Relaxed structures from a DFT study of Hf(NMe2)4 adsorbed on bare MgO(100)

They can include metastable forms and reference structures, such as a clean host or a free molecule. Learned potentials proposed many of the starting structures, and made any amorphous part.

A slab (C8H24HfMg48N4O48), relaxed in r2SCAN+rVV10 with the first 32 atoms held:
133
Lattice="11.8655 0 0 0 11.8655 0 0 0 28" pbc="T T F"
O 1.464 1.476 5
O 4.431 1.476 5
O 7.397 1.476 5
O 10.364 1.476 5
Mg 2.948 2.96 5.04
Mg 5.915 2.96 5.04
Mg 8.881 2.96 5.04
Mg 11.847 2.96 5.04
O 1.464 4.442 5
O 4.431 4.442 5
O 7.397 4.442 5
O 10.364 4.442 5
Mg 2.948 5.926 5.04
Mg 5.915 5.926 5.04
Mg 8.881 5.926 5.04
Mg 11.847 5.926 5.04
O 1.464 7.408 5
O 4.431 7.408 5
O 7.397 7.408 5
O 10.364 7.408 5
Mg 2.948 8.892 5.04
Mg 5.915 8.892 5.04
Mg 8.881 8.892 5.04
Mg 11.847 8.892 5.04
O 1.464 10.375 5
O 4.431 10.375 5
O 7.397 10.375 5
O 10.364 10.375 5
Mg 2.948 11.859 5.04
Mg 5.915 11.859 5.04
Mg 8.881 11.859 5.04
Mg 11.847 11.859 5.04
O 8.897 0.012 7.133
Mg 4.429 1.474 7.11
Mg 7.407 1.487 7.127
Mg 10.373 1.485 7.096
O 2.95 2.955 7.113
O 5.913 2.961 7.112
Mg 1.47 4.448 7.107
Mg 4.435 4.446 7.11
Mg 7.408 4.432 7.133
O 2.957 5.935 7.102
O 5.915 5.927 7.116
O 8.878 5.923 7.119
O 11.843 5.927 7.111
Mg 1.467 7.412 7.11
Mg 4.433 7.411 7.112
Mg 7.394 7.404 7.114
Mg 10.361 7.407 7.108
O 2.949 8.893 7.116
O 5.913 8.892 7.118
O 8.872 8.889 7.107
O 11.849 8.89 7.111
Mg 1.454 10.384 7.132
Mg 4.427 10.372 7.114
Mg 7.393 10.371 7.111
Mg 10.373 10.384 7.124
O 2.946 11.856 7.121
O 5.912 11.851 7.11
O 11.829 0.012 7.156
Mg 1.45 1.465 7.151
O 8.9 2.94 7.157
O 11.835 2.946 7.159
Mg 10.353 4.426 7.151
O 4.434 1.476 9.239
O 7.383 1.45 9.187
Mg 2.968 2.966 9.181
Mg 5.908 2.959 9.18
O 4.433 4.444 9.233
O 1.504 4.484 9.168
O 7.373 4.457 9.241
Mg 2.956 5.935 9.171
Mg 5.912 5.926 9.196
Mg 8.876 5.928 9.19
Mg 11.849 5.944 9.179
O 1.464 7.41 9.232
O 4.431 7.41 9.236
O 7.397 7.411 9.236
O 10.362 7.41 9.234
Mg 2.947 8.889 9.195
Mg 5.911 8.889 9.197
Mg 8.879 8.882 9.178
Mg 11.842 8.883 9.18
O 1.477 10.349 9.241
O 4.432 10.375 9.238
O 7.391 10.368 9.243
O 10.334 10.362 9.176
Mg 8.845 11.824 9.181
Mg 2.95 11.854 9.194
Mg 5.905 11.857 9.181
O 1.48 1.471 9.253
Mg 0.072 3.046 9.265
O 10.361 4.455 9.25
Mg 8.816 2.979 9.418
Mg -0.001 11.786 9.404
O 10.384 1.48 9.633
H 2.133 2.164 11.515
H 2.349 3.923 11.55
H 0.672 5.35 11.488
H 10.837 4.876 11.65
H 6.855 1.678 11.694
N 8.767 2.624 11.68
N 0.349 3.277 11.655
H 11.105 9.575 11.684
H 9.668 10.586 11.654
N 11.494 11.667 11.707
H 8.208 0.57 11.75
Hf 10.755 1.817 11.806
C 1.764 3.088 11.961
C 11.847 4.651 11.987
C 7.867 1.556 12.104
H 8.961 4.692 12.064
C 10.677 10.517 12.067
H 1.43 10.632 12.089
H 1.552 0.515 12.235
H 7.335 4.063 12.26
C 8.397 3.827 12.416
C 0.894 11.531 12.426
H 1.958 3.057 13.041
H 0.054 4.86 13.062
H 7.789 1.502 13.198
H 10.602 10.402 13.157
H 8.57 3.723 13.499
H 0.747 11.462 13.513
N 10.723 1.747 13.893
H 9.378 0.12 14.009
H 0.218 3.304 14.3
C 9.955 0.784 14.655
C 11.459 2.58 14.819
H 10.604 0.149 15.282
H 9.243 1.276 15.338
H 0.254 1.977 15.465
H 10.789 3.139 15.492

A slab (C8H24HfMg48N4O48), relaxed in r2SCAN+rVV10 with the first 32 atoms held:
133
Lattice="11.8655 0 0 0 11.8655 0 0 0 28" pbc="T T F"
O 1.464 1.476 5
O 4.431 1.476 5
O 7.397 1.476 5
O 10.364 1.476 5
Mg 2.948 2.96 5.04
Mg 5.915 2.96 5.04
Mg 8.881 2.96 5.04
Mg 11.847 2.96 5.04
O 1.464 4.442 5
O 4.431 4.442 5
O 7.397 4.442 5
O 10.364 4.442 5
Mg 2.948 5.926 5.04
Mg 5.915 5.926 5.04
Mg 8.881 5.926 5.04
Mg 11.847 5.926 5.04
O 1.464 7.408 5
O 4.431 7.408 5
O 7.397 7.408 5
O 10.364 7.408 5
Mg 2.948 8.892 5.04
Mg 5.915 8.892 5.04
Mg 8.881 8.892 5.04
Mg 11.847 8.892 5.04
O 1.464 10.375 5
O 4.431 10.375 5
O 7.397 10.375 5
O 10.364 10.375 5
Mg 2.948 11.859 5.04
Mg 5.915 11.859 5.04
Mg 8.881 11.859 5.04
Mg 11.847 11.859 5.04
O 11.863 0.012 7.134
Mg 1.475 1.487 7.094
Mg 7.396 1.474 7.11
Mg 10.373 1.487 7.128
O 5.917 2.955 7.113
O 8.88 2.96 7.112
Mg 4.436 4.447 7.109
Mg 7.401 4.446 7.11
Mg 10.376 4.431 7.134
O 2.944 5.928 7.111
O 5.924 5.936 7.102
O 8.882 5.926 7.116
O 11.844 5.923 7.118
Mg 1.462 7.406 7.107
Mg 4.434 7.412 7.11
Mg 7.4 7.411 7.112
Mg 10.36 7.403 7.114
O 2.949 8.891 7.11
O 5.915 8.894 7.116
O 8.88 8.892 7.118
O 11.839 8.89 7.107
Mg 1.472 10.384 7.122
Mg 4.422 10.384 7.13
Mg 7.393 10.372 7.115
Mg 10.359 10.371 7.111
O 5.912 11.856 7.121
O 8.879 11.851 7.111
O 2.93 0.012 7.157
Mg 4.417 1.469 7.151
O 0.001 2.937 7.158
O 2.936 2.945 7.161
Mg 1.455 4.424 7.152
O 7.4 1.476 9.238
O 10.347 1.451 9.194
Mg 5.934 2.969 9.183
Mg 8.874 2.958 9.18
O 7.402 4.444 9.233
O 1.458 4.455 9.245
O 4.475 4.486 9.166
O 10.343 4.452 9.241
Mg 2.95 5.943 9.178
Mg 5.922 5.935 9.173
Mg 8.879 5.925 9.195
Mg 11.844 5.926 9.188
O 1.462 7.411 9.232
O 4.43 7.413 9.23
O 7.398 7.41 9.236
O 10.363 7.409 9.236
Mg 2.942 8.883 9.177
Mg 5.913 8.889 9.195
Mg 8.877 8.888 9.198
Mg 11.845 8.881 9.175
O 1.437 10.366 9.176
O 4.439 10.352 9.241
O 7.397 10.375 9.238
O 10.357 10.367 9.242
Mg 11.811 11.823 9.184
Mg 5.918 11.856 9.194
Mg 8.87 11.855 9.181
O 4.447 1.469 9.253
Mg 3.038 3.05 9.289
Mg 11.789 2.972 9.417
Mg 2.966 11.795 9.379
O 1.487 1.466 9.639
H 3.534 5.371 11.429
H 5.083 2.201 11.526
N 3.276 3.287 11.602
H 5.273 3.957 11.646
H 2.397 9.54 11.596
H 0.878 10.43 11.629
H 9.975 1.366 11.679
N 11.733 2.577 11.711
H 1.859 4.856 11.719
H 11.469 0.464 11.796
Hf 1.847 1.775 11.828
N 2.602 11.647 11.788
H 4.527 10.776 11.854
C 4.672 3.101 11.987
H 10.13 3.921 12.003
C 2.899 4.648 11.97
C 1.885 10.409 12.043
C 10.977 1.399 12.126
H 11.726 4.644 12.135
H 4.474 0.604 12.348
C 11.153 3.742 12.363
C 3.929 11.527 12.392
H 3.063 4.847 13.036
H 4.793 3.025 13.076
H 1.815 10.189 13.118
H 10.892 1.334 13.22
H 3.88 11.229 13.448
H 11.106 3.633 13.455
N 1.824 1.745 13.915
H 1.508 3.837 13.983
H 1.972 11.565 14.377
C 1.644 2.984 14.648
C 1.864 0.662 14.869
H 0.761 2.943 15.306
H 2.509 3.203 15.295
H 0.945 0.624 15.477
H 2.701 0.772 15.578

A slab (C8H24HfMg48N4O48), relaxed in r2SCAN+rVV10 with the first 32 atoms held:
133
Lattice="11.8655 0 0 0 11.8655 0 0 0 28" pbc="T T F"
O 1.464 1.476 5
O 4.431 1.476 5
O 7.397 1.476 5
O 10.364 1.476 5
Mg 2.948 2.96 5.04
Mg 5.915 2.96 5.04
Mg 8.881 2.96 5.04
Mg 11.847 2.96 5.04
O 1.464 4.442 5
O 4.431 4.442 5
O 7.397 4.442 5
O 10.364 4.442 5
Mg 2.948 5.926 5.04
Mg 5.915 5.926 5.04
Mg 8.881 5.926 5.04
Mg 11.847 5.926 5.04
O 1.464 7.408 5
O 4.431 7.408 5
O 7.397 7.408 5
O 10.364 7.408 5
Mg 2.948 8.892 5.04
Mg 5.915 8.892 5.04
Mg 8.881 8.892 5.04
Mg 11.847 8.892 5.04
O 1.464 10.375 5
O 4.431 10.375 5
O 7.397 10.375 5
O 10.364 10.375 5
Mg 2.948 11.859 5.04
Mg 5.915 11.859 5.04
Mg 8.881 11.859 5.04
Mg 11.847 11.859 5.04
Mg 1.463 1.471 7.117
Mg 4.431 1.476 7.114
Mg 7.399 1.481 7.117
Mg 10.364 1.476 7.112
O 2.945 2.96 7.112
O 5.913 2.96 7.119
O 8.884 2.956 7.112
O 11.844 2.957 7.113
Mg 1.455 4.431 7.109
Mg 4.445 4.448 7.139
Mg 7.391 4.448 7.133
Mg 10.359 4.439 7.116
O 2.968 5.946 7.139
O 8.88 5.928 7.12
O 11.849 5.923 7.113
Mg 1.472 7.422 7.141
Mg 4.431 7.408 7.053
Mg 7.389 7.395 7.142
Mg 10.364 7.408 7.114
O 5.894 8.871 7.14
O 8.879 8.894 7.112
O 11.848 8.889 7.12
Mg 1.471 10.368 7.133
Mg 4.417 10.368 7.139
Mg 7.407 10.386 7.108
Mg 10.37 10.378 7.116
O 2.949 11.857 7.119
O 5.917 11.857 7.112
O 8.884 11.861 7.112
O 11.844 11.861 7.112
O 5.89 5.951 7.162
O 2.973 8.866 7.161
Mg 2.948 0 9.208
Mg 5.918 0.007 9.191
O 1.464 1.479 9.235
O 4.431 1.476 9.235
O 7.398 1.472 9.235
O 10.364 1.476 9.234
Mg 2.944 2.943 9.191
Mg 5.914 2.951 9.208
Mg 8.883 2.955 9.194
Mg 11.842 2.953 9.195
O 1.447 4.425 9.219
O 4.4 4.441 9.218
O 7.428 4.413 9.206
O 10.368 4.441 9.235
Mg 2.889 5.857 9.177
Mg 8.888 5.923 9.209
Mg 11.83 5.921 9.185
O 1.467 7.375 9.229
O 7.396 7.441 9.232
O 10.364 7.409 9.236
Mg 8.898 8.897 9.184
Mg 11.84 8.893 9.208
Mg 5.974 8.961 9.18
O 1.434 10.402 9.205
O 4.461 10.374 9.22
O 7.415 10.393 9.214
O 10.36 10.376 9.234
Mg 8.885 11.864 9.194
Mg 11.844 11.861 9.194
Mg 5.986 5.847 9.433
Mg 2.875 8.967 9.432
O 4.431 7.406 9.721
H 1.671 5.618 11.54
H 7.259 9.053 11.488
H 6.343 3.694 11.616
H 2.453 11.095 11.599
N 6.002 5.792 11.651
H 7.739 6.994 11.747
H 1.153 7.751 11.744
N 2.849 9.009 11.651
H 0.783 9.487 11.747
H 4.637 4.182 11.794
H 8.051 5.248 11.761
Hf 4.435 7.411 11.783
H 4.17 10.652 11.801
C 5.659 4.439 12.071
C 7.362 6.041 12.113
C 1.496 8.719 12.106
C 3.151 10.372 12.067
C 6.908 9.333 12.486
H 6.8 10.43 12.492
H 2.18 4.345 12.648
C 2.018 5.433 12.561
N 5.67 8.675 12.812
N 3.217 6.171 12.856
H 5.766 4.303 13.158
H 1.19 5.692 13.241
H 7.436 6.047 13.213
H 1.415 8.718 13.206
H 7.712 9.082 13.197
H 3.026 10.512 13.152
C 5.222 9.051 14.138
C 3.675 5.904 14.205
H 4.218 8.663 14.342
H 5.168 10.143 14.251
H 3.772 4.824 14.389
H 4.663 6.342 14.383
H 5.895 8.671 14.922
H 2.987 6.308 14.964

A slab (C8H24HfMg48N4O48), relaxed in r2SCAN+rVV10 with the first 32 atoms held:
133
Lattice="11.8655 0 0 0 11.8655 0 0 0 28" pbc="T T F"
O 1.464 1.476 5
O 4.431 1.476 5
O 7.397 1.476 5
O 10.364 1.476 5
Mg 2.948 2.96 5.04
Mg 5.915 2.96 5.04
Mg 8.881 2.96 5.04
Mg 11.847 2.96 5.04
O 1.464 4.442 5
O 4.431 4.442 5
O 7.397 4.442 5
O 10.364 4.442 5
Mg 2.948 5.926 5.04
Mg 5.915 5.926 5.04
Mg 8.881 5.926 5.04
Mg 11.847 5.926 5.04
O 1.464 7.408 5
O 4.431 7.408 5
O 7.397 7.408 5
O 10.364 7.408 5
Mg 2.948 8.892 5.04
Mg 5.915 8.892 5.04
Mg 8.881 8.892 5.04
Mg 11.847 8.892 5.04
O 1.464 10.375 5
O 4.431 10.375 5
O 7.397 10.375 5
O 10.364 10.375 5
Mg 2.948 11.859 5.04
Mg 5.915 11.859 5.04
Mg 8.881 11.859 5.04
Mg 11.847 11.859 5.04
Mg 1.462 1.474 7.112
Mg 4.428 1.473 7.109
Mg 7.4 1.478 7.108
Mg 10.367 1.48 7.114
O 2.939 2.95 7.103
O 5.918 2.958 7.111
O 8.883 2.962 7.119
O 11.846 2.958 7.116
Mg 1.461 4.439 7.11
Mg 4.426 4.437 7.107
Mg 10.353 4.453 7.133
O 2.946 5.93 7.113
O 11.848 5.924 7.112
Mg 1.466 7.411 7.11
Mg 7.388 7.4 7.096
Mg 10.355 7.398 7.127
O 2.95 8.894 7.121
O 8.864 8.873 7.133
O 11.849 8.899 7.11
Mg 1.469 10.378 7.115
Mg 4.441 10.366 7.132
Mg 7.388 10.367 7.124
Mg 10.369 10.38 7.111
O 2.947 11.857 7.116
O 5.912 11.86 7.111
O 8.889 11.861 7.107
O 11.848 11.858 7.118
Mg 7.408 4.459 7.151
O 5.926 5.939 7.159
O 8.861 5.945 7.157
Mg 4.446 7.42 7.151
O 5.932 8.873 7.156
Mg 5.918 0.002 9.18
Mg 8.882 0.003 9.178
O 1.464 1.475 9.236
O 4.431 1.475 9.232
O 7.399 1.475 9.234
O 10.364 1.474 9.236
Mg 5.912 2.941 9.179
Mg 2.94 2.95 9.172
Mg 8.886 2.957 9.189
Mg 11.849 2.959 9.196
O 1.462 4.441 9.233
O 4.391 4.402 9.169
O 7.4 4.429 9.249
O 10.388 4.428 9.24
Mg 2.928 5.919 9.182
Mg 11.853 5.926 9.18
O 1.462 7.409 9.239
O 10.379 7.435 9.188
Mg 2.945 8.897 9.194
Mg 8.915 8.927 9.181
Mg 11.856 8.894 9.181
O 1.463 10.376 9.238
O 4.419 10.402 9.242
O 7.426 10.389 9.175
O 10.37 10.382 9.243
Mg 2.948 11.861 9.196
Mg 11.85 11.861 9.197
Mg 5.824 5.839 9.266
O 4.416 7.414 9.255
Mg 8.946 5.905 9.418
Mg 5.896 8.965 9.405
O 7.379 7.405 9.634
H 5.212 3.533 11.476
H 3.777 6.727 11.535
H 6.918 3.99 11.633
H 3.55 4.97 11.572
N 5.555 5.601 11.658
N 8.995 6.255 11.677
H 10.908 7.199 11.703
N 6.269 9.085 11.709
H 8.095 10.167 11.652
H 6.656 11.177 11.667
Hf 7.01 7.068 11.806
H 9.557 8.308 11.753
C 5.912 4.221 11.977
C 4.144 5.801 11.978
H 8.788 4.189 12.063
C 9.894 7.321 12.108
H 4.476 10.132 12.095
C 7.084 10.239 12.06
H 4.338 8.385 12.231
H 10.419 4.809 12.258
C 9.357 5.051 12.414
C 5.004 9.226 12.428
H 5.843 4.003 13.051
H 3.961 5.833 13.06
H 7.155 10.365 13.149
H 9.965 7.373 13.202
H 9.186 5.157 13.496
H 5.149 9.289 13.516
N 7.053 7.14 13.892
H 8.362 8.796 13.998
H 5.753 5.535 14.306
C 7.802 8.122 14.648
C 6.364 6.273 14.822
H 8.529 7.647 15.328
H 7.143 8.743 15.278
H 7.066 5.727 15.475
H 5.698 6.845 15.489
